Relaxed structures from a DFT study of C on S's site in free-standing monolayer 2H-WS2

They can include metastable forms and reference structures, such as a clean host or a free molecule. Learned potentials proposed many of the starting structures, and made any amorphous part.

A slab (CS71W36, charge -2), relaxed in rev-vdW-DF2:
108
Lattice="19.0394 0 0 -9.5197 16.4886 0 0 0 19" pbc="T T F"
S 0 1.833 7.808
S 3.176 1.836 8.003
S 6.35 1.827 8.029
S 9.52 1.829 8.042
S 12.69 1.827 8.03
S 15.864 1.836 8.004
S -1.592 4.58 8.004
S 1.591 4.581 8.003
S 4.767 4.584 8.027
S 7.935 4.578 8.041
S 11.105 4.578 8.041
S 14.273 4.584 8.028
S -3.171 7.333 8.029
S 0 7.33 8.024
S 3.171 7.333 8.029
S 6.346 7.331 8.041
S 9.52 7.328 8.046
S 12.694 7.331 8.042
S -4.758 10.078 8.042
S -1.585 10.078 8.04
S 1.585 10.079 8.04
S 4.758 10.078 8.042
S 7.93 10.076 8.041
S 11.109 10.076 8.042
S -6.341 12.824 8.029
S -3.171 12.824 8.04
S 0 12.824 8.043
S 3.171 12.825 8.041
S 6.341 12.824 8.03
S 9.52 12.816 8.028
S -7.936 15.568 8.004
S -4.759 15.572 8.024
S -1.585 15.57 8.04
S 1.586 15.57 8.04
S 4.759 15.572 8.025
S 7.936 15.568 8.004
W 0 0.107 9.548
W -1.495 2.695 9.548
W 1.495 2.696 9.547
W 3.164 0.005 9.581
W 6.341 -0.001 9.608
W 12.699 -0.001 9.608
W 15.875 0.005 9.582
W 7.929 2.743 9.613
W 11.111 2.743 9.614
W 4.761 2.751 9.594
W 14.279 2.751 9.595
W 0 5.486 9.581
W 3.176 5.495 9.594
W 6.345 5.495 9.61
W 9.52 5.493 9.618
W 12.695 5.495 9.611
W 15.863 5.495 9.595
W -4.753 8.243 9.614
W -1.583 8.24 9.608
W 1.583 8.24 9.608
W 4.753 8.243 9.614
W 7.931 8.245 9.618
W 11.109 8.245 9.618
W -6.344 10.999 9.614
W -3.171 10.993 9.616
W 0 10.992 9.617
W 3.171 10.993 9.616
W 6.344 10.999 9.614
W 9.52 10.994 9.611
W -4.762 13.746 9.608
W -1.587 13.74 9.617
W 1.587 13.74 9.617
W 4.762 13.746 9.608
W 7.936 13.738 9.595
W 11.104 13.738 9.595
W 0 16.486 9.616
C 0 1.833 10.619
S 3.118 1.846 11.146
S 15.922 1.846 11.147
S -1.571 4.526 11.147
S 1.571 4.526 11.146
S -7.973 15.613 11.147
S 7.973 15.613 11.147
S 6.329 1.831 11.184
S 9.52 1.831 11.188
S 12.71 1.831 11.184
S 4.748 4.573 11.172
S 7.928 4.576 11.189
S 11.111 4.577 11.189
S 14.291 4.573 11.173
S -3.163 7.314 11.184
S 0 7.302 11.175
S 3.163 7.314 11.184
S 6.341 7.325 11.189
S 9.52 7.328 11.191
S 12.698 7.326 11.189
S -4.759 10.077 11.189
S -1.585 10.07 11.189
S 1.585 10.07 11.188
S 4.759 10.077 11.189
S 7.932 10.082 11.189
S 11.107 10.082 11.189
S -6.354 12.84 11.184
S -3.178 12.829 11.188
S 0 12.824 11.192
S 3.178 12.829 11.189
S 6.354 12.84 11.185
S 9.52 12.837 11.173
S -4.783 15.586 11.174
S -1.593 15.575 11.188
S 1.593 15.575 11.189
S 4.783 15.586 11.175

A slab (CS161W81, charge -2), relaxed in r2SCAN+rVV10:
243
Lattice="28.5298 0 0 -14.2649 24.7075 0 0 0 19" pbc="T T F"
S 0 1.831 7.812
S 3.172 1.835 8.011
S 6.342 1.825 8.038
S 22.188 1.825 8.039
S 25.358 1.835 8.012
S -1.59 4.575 8.012
S 1.59 4.575 8.012
S 4.762 4.579 8.035
S 23.768 4.579 8.036
S -3.167 7.325 8.039
S 0 7.321 8.034
S 3.167 7.325 8.039
S -11.09 21.048 8.039
S 11.09 21.048 8.039
S 14.265 21.038 8.036
S -12.684 23.788 8.012
S -9.51 23.792 8.034
S 9.51 23.792 8.034
S 12.684 23.788 8.013
S 9.509 1.827 8.058
S 12.68 1.827 8.061
S 15.85 1.827 8.061
S 19.021 1.828 8.057
S 7.927 4.572 8.053
S 11.095 4.573 8.06
S 14.265 4.573 8.062
S 17.435 4.573 8.06
S 20.604 4.572 8.053
S 6.338 7.323 8.053
S 9.508 7.32 8.061
S 12.679 7.319 8.062
S 15.851 7.319 8.062
S 19.022 7.32 8.06
S 22.192 7.323 8.053
S -4.752 10.067 8.058
S -1.584 10.068 8.053
S 1.584 10.068 8.053
S 4.752 10.067 8.058
S 7.923 10.067 8.06
S 11.093 10.066 8.062
S 14.265 10.066 8.063
S 17.436 10.066 8.062
S 20.607 10.067 8.06
S -6.338 12.813 8.061
S -3.168 12.813 8.06
S 0 12.813 8.06
S 3.168 12.813 8.06
S 6.338 12.813 8.061
S 9.508 12.812 8.062
S 12.679 12.813 8.062
S 15.851 12.813 8.062
S 19.022 12.812 8.062
S -7.923 15.558 8.061
S -4.753 15.558 8.062
S -1.584 15.558 8.062
S 1.584 15.558 8.062
S 4.753 15.558 8.062
S 7.923 15.558 8.061
S 11.093 15.558 8.06
S 14.265 15.559 8.06
S 17.437 15.558 8.06
S -9.509 18.304 8.057
S -6.338 18.303 8.06
S -3.169 18.302 8.062
S 0 18.302 8.063
S 3.169 18.302 8.062
S 6.338 18.303 8.06
S 9.509 18.304 8.057
S 12.677 18.302 8.053
S 15.853 18.302 8.053
S -7.923 21.047 8.053
S -4.753 21.046 8.059
S -1.584 21.046 8.062
S 1.584 21.046 8.062
S 4.753 21.046 8.059
S 7.923 21.047 8.053
S -6.339 23.79 8.053
S -3.17 23.79 8.06
S 0 23.79 8.062
S 3.17 23.79 8.06
S 6.339 23.79 8.053
W 0 0.112 9.542
W -1.489 2.69 9.542
W 1.489 2.69 9.541
W 3.159 0.006 9.577
W 6.332 0 9.606
W 19.023 -0.002 9.619
W 22.198 0 9.606
W 25.371 0.006 9.578
W 4.755 2.75 9.59
W 7.917 2.739 9.613
W 11.093 2.742 9.621
W 14.265 2.742 9.624
W 17.437 2.742 9.621
W 20.613 2.739 9.614
W 23.775 2.75 9.591
W 0 5.478 9.577
W 3.174 5.488 9.59
W 6.337 5.489 9.609
W 9.507 5.487 9.62
W 12.679 5.488 9.623
W 15.851 5.488 9.623
W 19.023 5.488 9.619
W 22.193 5.489 9.609
W 25.356 5.488 9.591
W -4.746 8.232 9.614
W -1.581 8.229 9.606
W 1.581 8.229 9.606
W 4.746 8.232 9.613
W 7.92 8.235 9.62
W 11.093 8.234 9.623
W 14.265 8.235 9.624
W 17.437 8.234 9.623
W 20.61 8.235 9.62
W -6.336 10.981 9.621
W -3.166 10.98 9.62
W 0 10.98 9.618
W 3.166 10.98 9.619
W 6.336 10.981 9.621
W 9.507 10.982 9.623
W 12.679 10.982 9.624
W 15.851 10.982 9.624
W 19.023 10.982 9.623
W -7.922 13.728 9.624
W -4.752 13.727 9.624
W -1.584 13.727 9.623
W 1.584 13.727 9.623
W 4.752 13.727 9.624
W 7.922 13.728 9.624
W 11.093 13.729 9.623
W 14.265 13.729 9.623
W 17.437 13.729 9.623
W -9.508 16.475 9.621
W -6.338 16.474 9.624
W -3.169 16.472 9.625
W 0 16.472 9.625
W 3.169 16.472 9.625
W 6.338 16.474 9.624
W 9.508 16.475 9.621
W 12.679 16.476 9.619
W 15.851 16.476 9.619
W -11.094 19.227 9.614
W -7.925 19.22 9.619
W -4.754 19.218 9.623
W -1.585 19.217 9.625
W 1.585 19.217 9.625
W 4.754 19.218 9.623
W 7.925 19.22 9.619
W 11.094 19.227 9.614
W 14.265 19.22 9.609
W -9.514 21.969 9.606
W -6.341 21.963 9.618
W -3.17 21.961 9.623
W 0 21.961 9.625
W 3.17 21.961 9.623
W 6.341 21.963 9.618
W 9.514 21.969 9.606
W 12.684 21.959 9.591
W 15.846 21.959 9.591
W -4.758 24.705 9.619
W -1.586 24.705 9.624
W 1.586 24.705 9.624
C 0 1.831 10.607
S 3.113 1.844 11.13
S 25.417 1.844 11.131
S -1.568 4.519 11.131
S 1.569 4.519 11.13
S -12.721 23.835 11.131
S 12.721 23.834 11.131
S 6.318 1.828 11.17
S 9.502 1.828 11.18
S 12.678 1.828 11.185
S 15.852 1.828 11.185
S 19.028 1.829 11.18
S 22.212 1.828 11.171
S 4.742 4.567 11.157
S 7.916 4.571 11.176
S 11.091 4.572 11.183
S 14.265 4.573 11.185
S 17.439 4.572 11.183
S 20.614 4.571 11.177
S 23.788 4.568 11.158
S -3.158 7.303 11.17
S 0 7.291 11.159
S 3.158 7.303 11.17
S 6.331 7.315 11.176
S 9.504 7.317 11.182
S 12.678 7.319 11.185
S 15.852 7.319 11.185
S 19.025 7.318 11.182
S 22.198 7.315 11.177
S -4.749 10.06 11.18
S -1.582 10.055 11.177
S 1.582 10.055 11.176
S 4.749 10.06 11.18
S 7.92 10.064 11.183
S 11.092 10.065 11.185
S 14.265 10.066 11.186
S 17.437 10.065 11.185
S 20.61 10.064 11.183
S -6.337 12.81 11.185
S -3.168 12.808 11.184
S 0 12.807 11.184
S 3.168 12.808 11.184
S 6.337 12.81 11.185
S 9.508 12.812 11.185
S 12.679 12.814 11.185
S 15.851 12.814 11.185
S 19.022 12.812 11.185
S -7.924 15.56 11.185
S -4.754 15.557 11.186
S -1.585 15.556 11.187
S 1.585 15.556 11.187
S 4.754 15.557 11.186
S 7.924 15.56 11.185
S 11.094 15.562 11.183
S 14.265 15.563 11.182
S 17.435 15.562 11.183
S -9.513 18.31 11.18
S -6.342 18.306 11.184
S -3.171 18.303 11.187
S 0 18.302 11.188
S 3.171 18.303 11.187
S 6.342 18.306 11.184
S 9.513 18.31 11.18
S 12.68 18.312 11.177
S 15.849 18.312 11.177
S -4.759 21.049 11.184
S -1.586 21.047 11.187
S 1.586 21.047 11.187
S 4.759 21.049 11.184
S -11.104 21.067 11.17
S -7.933 21.056 11.176
S 7.933 21.056 11.177
S 11.104 21.067 11.171
S 14.265 21.062 11.158
S -9.536 23.808 11.159
S -6.352 23.795 11.176
S -3.174 23.792 11.184
S 0 23.791 11.186
S 3.174 23.792 11.184
S 6.351 23.795 11.177
S 9.536 23.807 11.16
